Relaxed surfaces of Ba3B12Se2 (I4/mmm)

Miller indices refer to the conventional cell with roughly a = 4.2 Å, c = 26.2 Å. A slab's termination, or an adsorbate's site, needn't be the most stable one. Unless it was free, the lattice is the bulk crystal's, which may come from another functional.

A (001) slab (12 B, 3 Ba and 2 Se atoms), relaxed in r2SCAN:
17
Lattice="4.3146 0 0 0 4.3146 0 0 0 26.4987" pbc="T T F"
Se 0 0 7.884
Ba 2.157 2.157 8.855
B 0 0 9.919
B 1.272 0 11.126
B 3.042 0 11.126
B 0 1.272 11.126
B 0 3.042 11.126
B 0 0 12.373
Ba 2.157 2.157 13.249
B 0 0 14.126
B 1.272 0 15.372
B 3.042 0 15.372
B 0 1.272 15.372
B 0 3.042 15.372
B 0 0 16.58
Ba 2.157 2.157 17.644
Se 0 0 18.614

A (116) slab (60 B, 15 Ba and 10 Se atoms), relaxed in r2SCAN:
85
Lattice="6.1017 0 0 0 16.2023 0 0 0 27.155" pbc="T T F"
Se 0 8.639 7.808
B 0 2.641 8.253
Se 0 4.575 8.296
B 0.796 1.225 8.45
B 5.305 1.225 8.45
Ba 3.051 3.454 8.418
Ba 3.051 9.406 8.355
B 2.278 12.27 8.421
B 3.823 12.27 8.421
B 3.051 13.748 8.531
Ba 0 14.566 8.497
B 0 10.172 9.098
B 2.169 0.556 9.158
B 3.933 0.556 9.158
B 0.872 11.681 9.156
B 5.23 11.681 9.156
B 3.051 15.225 9.221
Se 3.051 6.735 10.322
B 3.051 1.056 10.57
B 0.897 10.588 10.578
B 5.204 10.588 10.578
B 0 12.124 10.638
B 2.16 15.758 10.692
B 3.941 15.758 10.692
Ba 0 7.464 10.799
Ba 0 2.019 11.286
Ba 3.051 12.811 11.286
Se 3.051 2.784 11.595
B 3.051 8.354 11.558
B 2.15 9.851 11.558
B 3.952 9.851 11.558
B 0 13.527 11.677
B 0.901 15.06 11.675
B 5.201 15.06 11.675
Se 0 4.941 12.839
B 2.147 8.776 12.996
B 3.954 8.776 12.996
B 3.051 10.318 13.033
B 0.897 14.01 13.145
B 5.204 14.01 13.145
B 0 15.505 13.103
Ba 3.051 5.668 13.408
Ba 0 11.032 13.577
Ba 3.051 0.193 13.747
B 0.897 8.054 14.01
B 5.204 8.054 14.01
B 0 6.559 14.052
B 3.051 11.746 14.122
B 2.147 13.288 14.159
B 3.954 13.288 14.159
Se 0 0.921 14.316
B 0.901 7.004 15.48
B 5.201 7.004 15.48
B 0 8.537 15.478
Se 3.051 3.078 15.56
B 2.15 12.213 15.597
B 3.952 12.213 15.597
B 3.051 13.71 15.597
Ba 0 3.843 15.869
Ba 3.051 9.253 15.869
Ba 0 14.6 16.356
B 2.16 6.306 16.463
B 3.941 6.306 16.463
B 0 9.94 16.517
B 3.051 4.806 16.585
B 0.897 11.476 16.577
B 5.204 11.476 16.577
Se 3.051 15.329 16.833
B 3.051 6.839 17.934
B 2.169 5.306 17.997
B 3.933 5.306 17.997
B 0.872 10.383 17.999
B 5.23 10.383 17.999
B 0 11.892 18.057
B 3.051 8.316 18.624
Ba 3.051 2.407 18.737
B 0.796 4.637 18.705
B 5.305 4.637 18.705
Ba 0 7.498 18.658
B 2.278 9.794 18.734
B 3.823 9.794 18.734
Ba 3.051 12.658 18.8
Se 0 1.286 18.859
B 0 3.221 18.902
Se 0 13.425 19.347

A (101) slab (72 B, 18 Ba and 12 Se atoms), relaxed in r2SCAN:
102
Lattice="8.6291 0 0 -2.1573 13.5425 0 0 0 28.5784" pbc="T T F"
Ba -0.004 13.499 8.097
Ba 6.472 3.691 8.621
Ba 2.158 4.115 8.818
Se 2.169 7.701 8.825
Se 6.459 7.721 8.831
B 2.166 11.098 8.755
B 6.463 11.113 8.758
B 4.257 1.747 9.267
B 0.058 1.752 9.268
B 2.166 9.593 9.379
B 6.463 9.604 9.37
B 0.838 10.846 9.705
B -0.839 10.852 9.706
B 3.476 10.877 9.702
B 5.153 10.882 9.703
B 2.155 12.17 9.991
B 6.475 12.179 9.998
B 0.014 0.317 10.312
B 4.301 0.312 10.31
B 5.581 1.498 10.47
B 7.363 1.501 10.471
B 1.28 1.535 10.566
B 3.035 1.532 10.565
B -0.006 2.69 10.729
B 4.321 2.685 10.728
B 2.152 10.604 10.842
B 6.477 10.614 10.843
Se -0.075 4.7 10.908
Se 4.39 4.696 10.909
Ba -0.01 8.093 11.142
Ba 4.323 8.107 11.16
B -0.008 1.308 11.787
B 4.323 1.304 11.785
Ba -0.001 12.594 12.234
Ba 4.315 12.596 12.194
B 2.153 10.312 12.609
B 6.475 10.312 12.608
Ba 2.158 3.433 13.013
Ba 6.472 3.391 13.012
Se 2.155 6.907 13.25
Se 6.474 6.907 13.259
B -0.011 0.962 13.505
B 4.326 0.962 13.505
B 2.155 8.894 13.611
B 6.473 8.894 13.612
B -0.879 10.076 13.834
B 0.879 10.076 13.834
B 3.433 10.073 13.839
B 5.196 10.073 13.839
B 2.157 11.305 14.092
B 6.472 11.305 14.093
B 2.158 13.031 14.486
B 6.472 13.031 14.486
B 1.275 0.72 14.739
B 3.039 0.72 14.739
B 5.593 0.718 14.744
B 7.351 0.717 14.744
B -0.002 1.899 14.966
B 4.317 1.899 14.967
B 2.146 9.831 15.073
B 6.483 9.831 15.073
Se -0.002 3.886 15.319
Se 4.317 3.886 15.329
Ba 0 7.402 15.566
Ba 4.314 7.36 15.565
B -0.004 0.481 15.97
B 4.319 0.481 15.97
Ba 4.315 11.742 16.344
Ba -0.001 11.74 16.385
B 2.149 9.49 16.793
B 6.48 9.485 16.792
Ba 2.149 2.687 17.419
Ba 6.481 2.7 17.436
B -0.005 0.179 17.736
B 4.32 0.189 17.736
Se 2.082 6.097 17.669
Se 6.547 6.093 17.67
B 6.478 8.104 17.849
B 2.151 8.108 17.851
B 3.437 9.262 18.013
B 5.192 9.259 18.013
B -0.892 9.292 18.107
B 0.891 9.295 18.108
B 2.171 10.482 18.268
B 6.458 10.476 18.266
B 2.159 12.166 18.588
B 6.469 12.157 18.581
B -0.839 13.453 18.876
B 0.838 13.459 18.876
B 3.477 13.489 18.873
B 5.153 13.483 18.873
B 0.009 1.189 19.209
B 4.306 1.2 19.2
B 2.215 9.046 19.311
B 6.414 9.042 19.31
Se 0.013 3.072 19.747
Se 4.303 3.092 19.753
Ba 4.314 6.678 19.761
B 2.149 13.238 19.823
B 6.481 13.223 19.82
Ba 0 7.102 19.958
Ba 4.319 10.837 20.481

A (114) slab (48 B, 12 Ba and 8 Se atoms), relaxed in r2SCAN with the first 26 atoms held:
68
Lattice="6.1017 0 0 3.0509 14.6961 0 0 0 26.9213" pbc="T T F"
Se 3.051 3.6 11.518
B 3.051 11.365 11.709
B 2.15 9.859 12.012
B 3.952 9.859 12.012
Ba 6.102 12.163 12.073
B 3.952 14.466 12.134
B 8.252 14.466 12.134
B 3.051 12.96 12.437
Se 6.102 6.03 12.627
Ba 3.051 6.866 13.009
B 5.201 9.341 13.148
B 7.003 9.341 13.148
B 6.102 0.486 13.451
B 6.102 7.877 13.47
B 3.952 13.718 13.773
B 8.252 13.718 13.773
Ba 3.051 1.497 13.912
Se 6.102 2.333 14.294
B 6.102 10.099 14.485
B 5.201 8.593 14.787
B 7.003 8.593 14.787
Ba 3.051 10.896 14.848
B 5.201 13.199 14.909
B 7.003 13.199 14.909
B 6.102 11.693 15.212
Se 3.051 4.763 15.403
Se 6.18 4.854 7.954
B 6.058 2.919 8.138
Ba 3.114 3.818 8.246
B 5.282 1.592 8.526
B 0.794 1.538 8.593
Ba 3.034 13.391 9.14
B 5.984 12.576 9.254
B 2.17 1.017 9.366
B 3.946 0.986 9.382
B 5.283 11.14 9.418
B 6.858 11.068 9.528
B 6.129 14.183 9.679
Se 3.027 7.318 9.773
Ba 6.073 8.188 10.035
B 3.927 10.595 10.355
B 8.259 10.62 10.362
B 3.055 1.728 10.697
B 3.053 9.129 10.661
B 2.163 0.272 11.047
B 3.955 0.265 11.035
Ba 6.109 2.92 11.196
Ba 6.094 5.442 15.726
B 2.147 8.097 15.887
B 3.939 8.091 15.875
B 3.046 6.635 16.224
B 6.1 13.93 16.261
B 6.995 12.439 16.559
B 5.226 12.464 16.566
Ba 6.131 0.175 16.886
Se 3.074 1.045 17.148
B 3.024 8.876 17.243
B 8.396 11.991 17.394
B 2.156 7.377 17.539
B 3.87 11.919 17.503
B 3.932 7.346 17.555
B 3.168 10.483 17.668
Ba 6.118 9.668 17.781
B 5.308 6.825 18.328
B 6.921 6.771 18.395
Ba 2.988 4.545 18.675
B 6.145 5.444 18.783
Se 6.023 3.509 18.967

A (217) slab (72 B, 18 Ba and 12 Se atoms), relaxed in r2SCAN with the first 37 atoms held:
102
Lattice="9.6476 0 0 0.9648 14.9784 0 0 0 25.9621" pbc="T T F"
Ba 8.683 9.609 11.069
Se 4.824 13.683 11.173
Ba 2.894 4.785 11.345
Se 1.93 10.865 11.516
Ba 7.718 14.939 11.62
B 5.789 6.002 11.811
B 4.649 7.37 11.758
B 8.508 2.714 11.948
B 9.648 1.387 11.98
B 1.36 7.469 11.955
B 5.219 2.813 12.145
B 6.358 7.627 12.267
B 1.93 9.052 12.432
B 0.57 2.971 12.457
B 3.069 7.726 12.463
B 5.789 4.438 12.601
B 6.928 3.07 12.653
Ba 4.824 10.479 12.792
Se 0.965 14.553 12.895
Ba 8.683 5.655 13.067
Se 7.718 11.735 13.238
Ba 2.894 0.831 13.342
B 1.93 6.872 13.533
B 0.79 8.24 13.48
B 5.789 2.257 13.702
B 4.649 3.584 13.67
B 7.148 8.339 13.677
B 1.36 3.683 13.867
B 2.499 8.497 13.989
B 6.358 3.841 14.179
B 8.858 8.596 14.186
B 7.718 9.922 14.154
B 1.93 5.308 14.323
B 3.069 3.94 14.376
Ba 0.965 11.349 14.514
Se 5.789 0.445 14.618
Ba 4.824 6.525 14.789
Ba 1.154 3.065 7.954
Se 9.729 9.155 8.03
Ba 5.971 13.427 8.181
Se 8.971 12.836 8.427
B 3.798 4.316 8.642
B 2.775 5.603 8.567
B 8.677 14.774 8.615
B 6.586 0.97 8.818
B 3.289 1.077 8.781
B 9.23 5.881 8.789
B 9.669 7.449 8.932
B 4.306 5.814 9.028
B 1.208 6.001 8.985
B 8.164 1.214 9.215
B 4.986 1.346 9.223
B 3.853 2.703 9.155
Ba 2.979 8.567 9.235
Ba 6.682 3.937 9.564
Se 5.778 10.003 9.74
Ba 1.843 14.173 9.814
B 8.463 6.567 10.082
B 9.668 5.1 10.176
B 5.24 6.615 10.222
B 3.858 0.528 10.305
B 2.714 1.851 10.273
B 9.084 1.98 10.42
B 0.536 6.749 10.494
B 5.78 8.196 10.69
B 4.403 2.11 10.764
B 6.917 6.872 10.755
B 9.653 3.571 10.913
B 1.148 2.197 10.953
B 7.712 7.741 15.226
B 6.589 9.105 15.201
Se 3.881 12.662 15.21
Ba 8.694 1.643 15.253
B 1.933 3.105 15.449
B 0.785 4.431 15.39
B 3.347 9.202 15.387
B 7.158 4.556 15.632
B 8.286 9.325 15.714
B 2.461 4.684 15.907
B 5.04 9.417 15.89
B 3.86 10.772 15.854
B 7.655 6.215 15.967
B 8.879 4.736 16.069
Se 1.952 1.304 16.402
Ba 6.878 11.97 16.413
Ba 0.892 7.387 16.611
Ba 4.739 2.643 16.869
B 9.232 10.121 16.863
B 3.91 8.521 16.997
B 2.719 9.913 16.972
B 6.477 5.342 17.119
B 7.642 3.873 17.234
B 3.349 5.439 17.199
B 8.085 5.428 17.342
B 4.357 10.107 17.332
B 1.142 10.321 17.318
B 3.756 6.944 17.419
B 4.888 5.548 17.489
B 9.702 11.522 17.46
Se 9.419 13.472 17.615
Ba 2.674 12.759 18.148
Se 7.588 2.197 18.193
